Relaxed crystal structures

Mg3BN3 (P63/mmc), relaxed in r2SCAN+rVV10:
{"group": "P6_3/mmc", "cell": {"a": 3.527, "c": 15.983}, "sites": [["Mg", "2b", 0, 0, 0.25], ["Mg", "4f", "1/3", "2/3", 0.1226], ["B", "2a", 0, 0, 0], ["N", "2c", "1/3", "2/3", 0.25], ["N", "4e", 0, 0, 0.0838]]}

Mg2(BO3)F (Pnma), relaxed in r2SCAN+rVV10:
{"group": "Pnma", "cell": {"a": 9.309, "b": 3.08, "c": 9.389}, "sites": [["Mg", "4c", 0.1019, 0.25, 0.1814], ["Mg", "4c", 0.134, 0.25, 0.5707], ["B", "4c", 0.1732, 0.25, 0.8705], ["O", "4c", 0.0284, 0.25, 0.8575], ["O", "4c", 0.2391, 0.25, 0.0031], ["O", "4c", 0.2572, 0.25, 0.7486], ["F", "4c", 0.0086, 0.25, 0.3898]]}

Mg2SiO4 (Pnma), relaxed in r2SCAN+rVV10:
{"group": "Pnma", "cell": {"a": 10.145, "b": 5.958, "c": 4.745}, "sites": [["Mg", "4a", 0, 0, 0], ["Mg", "4c", 0.2233, 0.25, 0.4909], ["Si", "4c", 0.406, 0.25, 0.926], ["O", "4c", 0.0539, 0.25, 0.7221], ["O", "4c", 0.4084, 0.25, 0.2664], ["O", "8d", 0.1634, 0.5322, 0.2759]]}

Mg3(BO3)F3 (P63/m), relaxed in r2SCAN+rVV10:
{"group": "P6_3/m", "cell": {"a": 8.787, "c": 3.077}, "sites": [["Mg", "6h", 0.3667, 0.0296, 0.25], ["B", "2c", "1/3", "2/3", 0.25], ["O", "6h", 0.1543, 0.6042, 0.25], ["F", "6h", 0.2995, 0.2095, 0.25]]}
